Relaxed structures: Pmmn Ag3Sn(001) on C2/m NbAs2(001)

4 cells of Ag3Sn(001) on 7 of NbAs2(001), with [100] along [100]; the film is strained by −1.1% and −1.7% in the plane and +1.9% along its normal. The learned potential PET-MAD placed the film on the substrate, for up to three pairs of terminations. DFT then relaxed up to 6 Å on each side of the interface, with the rest of the substrate held and the rest of the film rigid, and the same atoms of each slab alone.

The interface (72 Ag, 56 As, 28 Nb and 24 Sn atoms), relaxed in r2SCAN+rVV10:
180
Lattice="0 9.3619 0 -11.9157 4.6809 0 0 0 40.96" pbc="T T F"
As -1.701 0.724 6.587
As -10.212 5.404 6.587
As -6.808 5.404 6.587
As -3.403 5.404 6.587
As 0.001 5.404 6.587
As -8.51 10.085 6.587
As -5.106 10.085 6.587
As -3.403 2.425 7.045
As 0.001 2.425 7.045
As -8.51 7.106 7.045
As -5.106 7.106 7.045
As -1.701 7.106 7.045
As -10.212 11.787 7.045
As -6.808 11.787 7.045
Nb -1.703 1.637 9.068
Nb -10.215 6.318 9.068
Nb -6.81 6.318 9.068
Nb -3.406 6.318 9.068
Nb -0.001 6.318 9.068
Nb -8.512 10.999 9.068
Nb -5.108 10.999 9.068
As -8.509 4.31 9.581
As -5.105 4.31 9.581
As -1.7 4.31 9.581
As -10.211 8.991 9.581
As -6.807 8.991 9.581
As -3.402 8.991 9.581
As -11.914 13.672 9.581
As -3.407 2.135 11.14
As -0.003 2.135 11.14
As -8.514 6.816 11.14
As -5.11 6.815 11.14
As -1.705 6.815 11.14
As -10.216 11.496 11.14
As -6.812 11.496 11.14
Nb -10.213 4.796 11.698
Nb -6.809 4.796 11.698
Nb -3.405 4.796 11.698
Nb 0 4.796 11.698
Nb -8.511 9.477 11.698
Nb -5.107 9.477 11.698
Nb -1.702 9.477 11.698
As -8.511 3.963 13.57
As -5.107 3.963 13.57
As -1.702 3.963 13.57
As -10.213 8.644 13.57
As -6.809 8.644 13.57
As -3.405 8.644 13.57
As 0 8.644 13.57
As -1.713 1.532 13.949
As -10.204 6.213 13.948
As -6.813 6.215 13.947
As -5.106 10.896 13.948
As -3.399 6.214 13.958
As 0 6.218 13.951
As -8.517 10.896 13.96
Nb -0.002 0.686 15.815
Nb -5.115 5.373 15.83
Nb -6.802 10.056 15.835
Nb -8.505 5.362 15.852
Nb -1.688 5.367 15.857
Nb -10.23 10.05 15.856
Nb -3.413 10.045 15.853
As -0.001 3.367 16.445
As -6.795 3.379 16.467
As -3.405 3.364 16.461
As -8.514 8.044 16.462
As -5.123 8.059 16.465
As -1.704 8.052 16.482
As -10.217 12.734 16.486
As -1.682 1.267 17.86
As -10.239 5.945 17.868
As -3.404 5.926 17.851
As -6.774 5.953 17.922
As 0.001 5.959 17.924
As -8.517 10.602 17.858
As -5.139 10.633 17.93
Nb -1.693 3.93 18.481
Nb -8.502 4.002 18.49
Nb -5.103 3.97 18.477
Nb -10.229 8.606 18.482
Nb -6.812 8.641 18.48
Nb -3.416 8.673 18.492
Nb -0.007 8.7 18.467
Sn -3.143 2.017 20.224
Sn -8.713 6.708 20.207
Ag -11.894 6.749 20.285
Ag -5.681 6.706 20.4
Ag -6.141 11.375 20.436
Sn -2.807 6.583 20.475
Ag -11.86 11.209 20.547
Sn -9.002 11.257 20.506
Ag -10.422 4.327 21.093
Ag -1.426 9.009 21.117
Ag -7.362 4.384 21.239
Ag -4.474 4.299 21.344
Ag -4.465 9.053 21.266
Ag -1.437 4.244 21.38
Ag -10.392 8.92 21.383
Ag -7.347 8.965 21.358
Ag -1.481 1.896 22.91
Ag -10.349 6.569 22.895
Ag -4.449 1.953 22.989
Ag -7.386 6.634 22.99
Ag -4.403 6.618 23.038
Ag -1.432 6.631 23.083
Ag -10.415 11.297 23.093
Ag -7.436 11.298 23.057
Ag -8.912 4.278 23.807
Ag -2.916 8.963 23.822
Sn -11.868 13.675 23.807
Ag -2.946 4.247 23.9
Sn -5.952 4.282 23.904
Sn -11.885 8.897 23.931
Ag -8.893 8.921 23.904
Sn -5.883 8.962 23.915
Sn -2.955 1.922 25.636
Sn -8.913 6.603 25.636
Sn -2.955 6.603 25.636
Sn -8.913 11.284 25.636
Ag -11.893 6.603 25.687
Ag -5.935 6.603 25.687
Ag -11.893 11.284 25.687
Ag -5.935 11.284 25.687
Ag -10.403 4.261 26.556
Ag -7.428 4.264 26.557
Ag -4.445 4.261 26.556
Ag -1.47 4.264 26.557
Ag -10.403 8.941 26.556
Ag -7.428 8.945 26.557
Ag -4.445 8.941 26.556
Ag -1.47 8.945 26.557
Ag -4.447 1.923 28.252
Ag -1.464 1.919 28.251
Ag -10.405 6.604 28.252
Ag -7.421 6.6 28.251
Ag -4.447 6.604 28.252
Ag -1.464 6.6 28.251
Ag -10.405 11.285 28.252
Ag -7.421 11.281 28.251
Ag -8.915 4.262 29.12
Ag -2.957 4.262 29.12
Ag -8.915 8.943 29.12
Ag -2.957 8.942 29.12
Sn -5.936 4.26 29.173
Sn -11.894 8.941 29.173
Sn -5.936 8.941 29.173
Sn -11.894 13.622 29.173
Sn -2.958 1.921 30.88
Sn -8.916 6.602 30.88
Sn -2.958 6.602 30.88
Sn -8.916 11.283 30.88
Ag -11.893 6.602 30.96
Ag -5.935 6.602 30.96
Ag -11.893 11.283 30.96
Ag -5.935 11.283 30.96
Ag -10.43 4.263 31.789
Ag -7.405 4.262 31.786
Ag -4.472 4.263 31.789
Ag -1.448 4.262 31.786
Ag -10.43 8.944 31.789
Ag -7.405 8.943 31.786
Ag -4.472 8.944 31.789
Ag -1.448 8.943 31.786
Ag -4.473 1.924 33.538
Ag -1.438 1.924 33.532
Ag -10.431 6.605 33.538
Ag -7.396 6.605 33.532
Ag -4.473 6.605 33.538
Ag -1.438 6.605 33.532
Ag -10.431 11.286 33.538
Ag -7.396 11.286 33.532
Ag -8.913 4.262 34.224
Ag -2.955 4.262 34.224
Ag -8.913 8.943 34.224
Ag -2.955 8.943 34.224
Sn -5.939 4.268 34.443
Sn -11.897 8.949 34.443
Sn -5.939 8.949 34.443
Sn -11.897 13.63 34.443

The strained slab of Pmmn Ag3Sn(001) alone (72 Ag and 24 Sn atoms), relaxed in r2SCAN+rVV10:
96
Lattice="0 9.3619 0 -11.9157 4.6809 0 0 0 28" pbc="T T F"
Sn -2.936 1.932 6.923
Sn -8.893 6.613 6.923
Sn -2.936 6.613 6.922
Sn -8.893 11.294 6.923
Ag -11.872 6.613 7.199
Ag -5.914 6.613 7.199
Ag -11.871 11.293 7.199
Ag -5.913 11.293 7.199
Ag -10.347 4.272 7.875
Ag -7.438 4.272 7.874
Ag -4.39 4.272 7.875
Ag -1.481 4.272 7.874
Ag -10.347 8.953 7.876
Ag -7.438 8.953 7.874
Ag -4.389 8.953 7.875
Ag -1.48 8.953 7.875
Ag -4.399 1.929 9.606
Ag -1.47 1.932 9.605
Ag -10.357 6.61 9.607
Ag -7.428 6.612 9.605
Ag -4.4 6.61 9.606
Ag -1.47 6.612 9.605
Ag -10.357 11.291 9.607
Ag -7.427 11.293 9.605
Ag -8.892 4.27 10.455
Sn -5.913 4.27 10.486
Ag -2.934 4.271 10.456
Sn -11.871 8.951 10.486
Ag -8.892 8.951 10.455
Sn -5.913 8.951 10.486
Ag -2.934 8.951 10.455
Sn -11.871 13.632 10.487
Sn -2.93 1.929 12.234
Sn -8.888 6.61 12.234
Sn -2.93 6.61 12.234
Sn -8.888 11.291 12.234
Ag -11.868 6.61 12.285
Ag -5.91 6.61 12.285
Ag -11.868 11.291 12.285
Ag -5.91 11.291 12.285
Ag -10.378 4.268 13.154
Ag -7.403 4.272 13.155
Ag -4.42 4.268 13.154
Ag -1.445 4.272 13.155
Ag -10.378 8.949 13.154
Ag -4.42 8.949 13.154
Ag -7.403 8.953 13.155
Ag -1.445 8.953 13.155
Ag -4.423 1.931 14.85
Ag -1.439 1.927 14.849
Ag -10.38 6.611 14.85
Ag -7.397 6.608 14.849
Ag -4.423 6.611 14.85
Ag -1.439 6.608 14.849
Ag -10.38 11.292 14.85
Ag -7.397 11.289 14.849
Ag -8.89 4.269 15.718
Ag -2.932 4.269 15.718
Ag -8.89 8.95 15.718
Ag -2.932 8.95 15.718
Sn -5.911 4.268 15.771
Sn -11.869 8.949 15.771
Sn -5.911 8.949 15.771
Sn -11.869 13.63 15.771
Sn -2.933 1.929 17.477
Sn -8.891 6.61 17.477
Sn -2.933 6.61 17.477
Sn -8.891 11.291 17.477
Ag -11.868 6.609 17.558
Ag -5.91 6.609 17.558
Ag -11.868 11.29 17.558
Ag -5.91 11.29 17.558
Ag -10.405 4.27 18.387
Ag -7.381 4.269 18.384
Ag -4.447 4.27 18.387
Ag -1.423 4.269 18.384
Ag -10.405 8.951 18.387
Ag -7.381 8.95 18.384
Ag -4.447 8.951 18.387
Ag -1.423 8.95 18.384
Ag -4.448 1.931 20.136
Ag -1.413 1.931 20.13
Ag -10.406 6.612 20.136
Ag -7.371 6.612 20.13
Ag -4.448 6.612 20.136
Ag -1.413 6.612 20.13
Ag -10.406 11.293 20.136
Ag -7.371 11.293 20.13
Ag -8.888 4.27 20.821
Ag -2.93 4.27 20.821
Ag -8.888 8.951 20.821
Ag -2.93 8.951 20.821
Sn -5.914 4.275 21.041
Sn -11.872 8.956 21.041
Sn -5.914 8.956 21.041
Sn -11.872 13.637 21.041

The interface (72 Ag, 56 As, 28 Nb and 24 Sn atoms), relaxed in r2SCAN+rVV10:
180
Lattice="0 9.3619 0 -11.9157 4.6809 0 0 0 43.2" pbc="T T F"
As -6.808 3.138 7.583
As -3.404 3.138 7.583
As 0.001 3.138 7.583
As -8.511 7.819 7.583
As -5.106 7.819 7.583
As -1.702 7.819 7.583
As -10.213 12.5 7.583
Nb -1.701 1.64 8.974
Nb -10.213 6.32 8.974
Nb -6.808 6.32 8.974
Nb -3.403 6.32 8.974
Nb 0.001 6.32 8.974
Nb -8.51 11.001 8.974
Nb -5.106 11.001 8.974
As -8.508 4.295 9.528
As -5.103 4.295 9.528
As -1.699 4.295 9.528
As -10.21 8.976 9.528
As -6.806 8.976 9.528
As -3.401 8.976 9.528
As -11.912 13.657 9.528
As -3.404 2.13 11.072
As 0 2.13 11.072
As -8.511 6.811 11.072
As -5.107 6.811 11.072
As -1.702 6.811 11.072
As -10.213 11.492 11.072
As -6.809 11.492 11.072
Nb -10.213 4.801 11.665
Nb -6.808 4.801 11.665
Nb -3.403 4.801 11.665
Nb 0.001 4.801 11.665
Nb -8.51 9.482 11.665
Nb -5.106 9.482 11.665
Nb -1.701 9.482 11.665
As -8.511 3.963 13.529
As -5.107 3.963 13.529
As -1.702 3.963 13.529
As -10.213 8.644 13.529
As -6.809 8.644 13.529
As -3.405 8.644 13.529
As 0 8.644 13.529
As -1.702 1.551 13.917
As -10.213 6.232 13.917
As -6.809 6.232 13.917
As -3.405 6.232 13.917
As 0 6.232 13.917
As -8.511 10.912 13.917
As -5.107 10.912 13.917
Nb -11.909 5.399 15.782
Nb -8.5 5.396 15.785
Nb -5.1 5.4 15.815
Nb -1.708 5.398 15.817
Nb -10.223 10.078 15.783
Nb -6.811 10.078 15.779
Nb -3.402 10.082 15.771
As -6.793 3.395 16.406
As -3.402 3.4 16.431
As -0.015 3.396 16.406
As -8.507 8.069 16.407
As -5.11 8.072 16.408
As -1.689 8.073 16.411
As -10.21 12.75 16.409
As -1.696 1.312 17.794
As -10.192 5.98 17.815
As -8.526 10.663 17.802
As -5.113 10.671 17.792
As -6.808 5.987 17.862
As -3.405 5.974 17.903
As -0.003 5.984 17.869
Nb -3.401 8.701 18.445
Nb -8.517 3.94 18.462
Nb -5.108 3.91 18.534
Nb -1.702 3.907 18.539
Nb -10.201 8.632 18.451
Nb -6.811 8.657 18.485
Nb -11.912 13.335 18.487
As -6.835 11.94 19.949
As -3.409 2.555 20.019
As -11.882 7.278 19.955
As -5.059 7.722 20.143
As -1.738 7.728 20.143
As -10.159 12.304 20.13
As -8.578 7.719 20.175
Sn -6.268 4.959 21.333
Sn -0.593 4.932 21.381
Ag -9.173 5.071 21.434
Ag -9.637 9.823 21.403
Sn -0.312 0.328 21.523
Ag -3.421 9.645 21.505
Sn -6.57 9.654 21.501
Ag -3.425 4.785 21.58
Ag -4.921 2.528 22.573
Ag -1.953 2.515 22.599
Ag -10.819 7.372 22.573
Ag -7.902 12.044 22.576
Ag -7.87 7.194 22.682
Ag -4.822 7.189 22.677
Ag -1.982 7.194 22.676
Ag -10.854 11.961 22.683
Ag -10.79 4.976 24.148
Ag -7.931 9.622 24.129
Ag -4.909 4.855 24.189
Ag -1.925 4.859 24.198
Ag -10.882 9.617 24.222
Ag -4.879 9.587 24.182
Ag -1.924 9.58 24.202
Ag -7.85 4.902 24.264
Ag -6.385 2.545 25.107
Ag -0.423 2.564 25.106
Ag -6.38 7.282 25.123
Ag -0.426 7.285 25.125
Sn -3.412 2.557 25.191
Sn -3.405 7.231 25.171
Sn -9.371 7.279 25.151
Sn -9.352 11.941 25.152
Sn -0.399 0.241 26.869
Ag -9.337 4.922 26.919
Sn -6.357 4.922 26.869
Ag -3.379 4.922 26.919
Sn -0.399 4.922 26.869
Ag -9.337 9.603 26.919
Sn -6.357 9.603 26.869
Ag -3.379 9.603 26.919
Ag -4.872 2.583 27.789
Ag -1.889 2.58 27.788
Ag -10.83 7.264 27.789
Ag -7.847 7.261 27.788
Ag -4.872 7.264 27.789
Ag -1.889 7.261 27.788
Ag -10.83 11.945 27.789
Ag -7.847 11.941 27.788
Ag -10.824 4.919 29.483
Ag -7.85 4.923 29.484
Ag -4.866 4.919 29.483
Ag -1.892 4.923 29.484
Ag -10.824 9.6 29.483
Ag -7.85 9.604 29.484
Ag -4.866 9.6 29.483
Ag -1.892 9.604 29.484
Ag -6.359 2.581 30.352
Sn -3.38 2.579 30.405
Ag -0.401 2.581 30.352
Sn -9.338 7.26 30.405
Ag -6.359 7.262 30.352
Sn -3.38 7.26 30.405
Ag -0.401 7.262 30.352
Sn -9.338 11.941 30.405
Sn -0.402 0.24 32.112
Sn -6.36 4.921 32.112
Sn -0.402 4.921 32.112
Sn -6.36 9.602 32.112
Ag -9.338 4.921 32.192
Ag -3.38 4.921 32.192
Ag -9.338 9.602 32.192
Ag -3.38 9.602 32.192
Ag -4.85 2.581 33.018
Ag -1.917 2.582 33.022
Ag -10.808 7.262 33.018
Ag -7.875 7.263 33.022
Ag -4.85 7.262 33.018
Ag -1.917 7.263 33.022
Ag -10.808 11.943 33.018
Ag -7.875 11.944 33.022
Ag -10.798 4.924 34.765
Ag -7.875 4.924 34.77
Ag -4.84 4.924 34.765
Ag -1.917 4.924 34.77
Ag -10.798 9.605 34.765
Ag -7.875 9.605 34.77
Ag -4.84 9.605 34.765
Ag -1.917 9.605 34.77
Ag -6.357 2.581 35.456
Ag -0.399 2.581 35.456
Ag -6.357 7.262 35.456
Ag -0.399 7.262 35.456
Sn -3.383 2.587 35.675
Sn -9.341 7.268 35.675
Sn -3.383 7.268 35.675
Sn -9.341 11.949 35.675

The interface (72 Ag, 56 As, 28 Nb and 24 Sn atoms), relaxed in r2SCAN+rVV10:
180
Lattice="0 9.3619 0 -11.9157 4.6809 0 0 0 40.96" pbc="T T F"
As -1.712 1.172 6.658
As -10.223 5.853 6.658
As -6.819 5.853 6.658
As -3.414 5.853 6.658
As -0.01 5.853 6.658
As -8.521 10.534 6.658
As -5.117 10.534 6.658
Nb -6.809 3.282 6.996
Nb -3.405 3.282 6.996
Nb 0 3.282 6.996
Nb -8.512 7.963 6.996
Nb -5.107 7.963 6.996
Nb -1.703 7.963 6.996
Nb -10.214 12.644 6.996
As -5.107 3.015 8.879
As -1.703 3.015 8.879
As -10.214 7.696 8.879
As -6.81 7.696 8.879
As -3.405 7.696 8.879
As -0.001 7.696 8.879
As -8.512 12.377 8.879
Nb -0.001 0.925 9.04
Nb -8.512 5.606 9.04
Nb -5.108 5.606 9.04
Nb -1.703 5.606 9.04
Nb -10.214 10.287 9.04
Nb -6.81 10.287 9.04
Nb -3.405 10.287 9.04
As -10.215 4.829 10.972
As -6.81 4.829 10.972
As -3.406 4.829 10.972
As -0.001 4.829 10.972
As -8.512 9.51 10.972
As -5.108 9.51 10.972
As -1.703 9.51 10.972
As -3.405 2.384 11.377
As 0 2.383 11.377
As -8.511 7.064 11.377
As -5.107 7.064 11.377
As -1.702 7.064 11.377
As -10.213 11.745 11.377
As -6.809 11.745 11.377
Nb -1.702 1.55 13.249
Nb -10.213 6.231 13.249
Nb -6.809 6.231 13.249
Nb -3.405 6.231 13.249
Nb 0 6.231 13.249
Nb -8.511 10.912 13.249
Nb -5.107 10.912 13.249
As -10.235 8.902 13.847
As -6.829 8.906 13.829
As -3.39 8.906 13.827
As -11.898 13.583 13.845
As -8.49 4.227 13.876
As -5.108 4.214 13.884
As -1.728 4.228 13.877
As -3.396 2.125 15.303
As -11.902 6.823 15.275
As -8.501 6.809 15.33
As -5.107 6.812 15.288
As -1.712 6.809 15.329
As -10.227 11.504 15.276
As -6.818 11.487 15.303
Nb -5.109 9.453 15.844
Nb -10.214 4.801 15.941
Nb -0.004 4.803 15.944
Nb -8.563 9.477 15.909
Nb -1.657 9.475 15.905
Nb -6.767 4.797 15.979
Nb -3.45 4.795 15.98
As -8.486 3.948 17.724
As -1.73 3.947 17.727
As -10.248 8.475 17.661
As -6.846 8.653 17.675
As -3.372 8.652 17.672
As -11.884 13.154 17.656
As -5.111 3.725 17.769
As -1.292 1.564 18.14
As -5.116 10.54 18.24
As -8.919 10.933 18.15
As -10.661 6.096 18.31
As -6.338 6.294 18.265
As -3.863 6.3 18.264
As -11.466 10.781 18.313
Sn -8.055 9.04 20.283
Sn -2.149 9.063 20.269
Ag -5.095 4.174 20.376
Sn -2.097 4.236 20.384
Sn -8.098 4.252 20.378
Ag -11.014 8.948 20.405
Ag -11.102 13.628 20.404
Ag -5.097 9.061 20.565
Ag -9.545 6.61 21.102
Ag -6.597 6.604 21.066
Ag -3.593 6.601 21.069
Ag -0.652 6.614 21.095
Ag -3.556 1.97 21.321
Ag -0.61 1.973 21.294
Ag -9.582 11.332 21.283
Ag -6.644 11.335 21.32
Ag -9.583 4.301 22.922
Ag -6.553 4.309 22.932
Ag -3.642 4.309 22.933
Ag -0.612 4.309 22.923
Ag -9.592 8.956 22.907
Ag -6.627 8.955 22.923
Ag -3.561 8.953 22.926
Ag -0.602 8.952 22.901
Ag -8.069 6.621 23.72
Sn -5.096 6.648 23.718
Ag -2.121 6.62 23.724
Ag -2.091 1.947 23.837
Sn -11.029 6.621 23.814
Sn -11.077 11.302 23.811
Ag -8.102 11.309 23.839
Sn -5.099 11.288 23.832
Sn -8.072 4.279 25.547
Sn -2.114 4.279 25.547
Sn -8.072 8.96 25.547
Sn -2.114 8.96 25.547
Ag -5.095 4.279 25.597
Ag -11.052 8.96 25.597
Ag -5.095 8.96 25.597
Ag -11.052 13.641 25.597
Ag -3.604 1.937 26.466
Ag -0.629 1.941 26.468
Ag -9.562 6.618 26.466
Ag -6.587 6.622 26.468
Ag -3.604 6.618 26.466
Ag -0.629 6.622 26.468
Ag -9.562 11.299 26.466
Ag -6.587 11.303 26.468
Ag -9.565 4.28 28.163
Ag -6.581 4.277 28.161
Ag -3.607 4.28 28.163
Ag -0.623 4.277 28.161
Ag -9.565 8.961 28.163
Ag -6.581 8.957 28.161
Ag -3.607 8.961 28.163
Ag -0.623 8.957 28.161
Ag -2.116 1.938 29.03
Ag -8.074 6.619 29.03
Ag -2.116 6.619 29.03
Ag -8.074 11.3 29.03
Sn -11.053 6.618 29.084
Sn -5.095 6.618 29.084
Sn -11.053 11.299 29.084
Sn -5.095 11.299 29.084
Sn -8.075 4.279 30.79
Sn -2.117 4.279 30.79
Sn -8.075 8.96 30.79
Sn -2.117 8.96 30.79
Ag -5.095 4.278 30.87
Ag -11.052 8.959 30.87
Ag -5.095 8.959 30.87
Ag -11.052 13.64 30.87
Ag -3.631 1.939 31.7
Ag -0.607 1.938 31.697
Ag -9.589 6.62 31.7
Ag -6.565 6.619 31.697
Ag -3.631 6.62 31.7
Ag -0.607 6.619 31.697
Ag -9.589 11.301 31.7
Ag -6.565 11.3 31.697
Ag -9.59 4.281 33.448
Ag -6.555 4.281 33.443
Ag -3.632 4.281 33.448
Ag -0.598 4.281 33.443
Ag -9.59 8.962 33.448
Ag -6.555 8.962 33.443
Ag -3.632 8.962 33.448
Ag -0.598 8.962 33.443
Ag -2.114 1.939 34.134
Ag -8.072 6.62 34.134
Ag -2.114 6.62 34.134
Ag -8.072 11.3 34.134
Sn -11.056 6.625 34.353
Sn -5.098 6.625 34.353
Sn -11.056 11.306 34.353
Sn -5.098 11.306 34.353
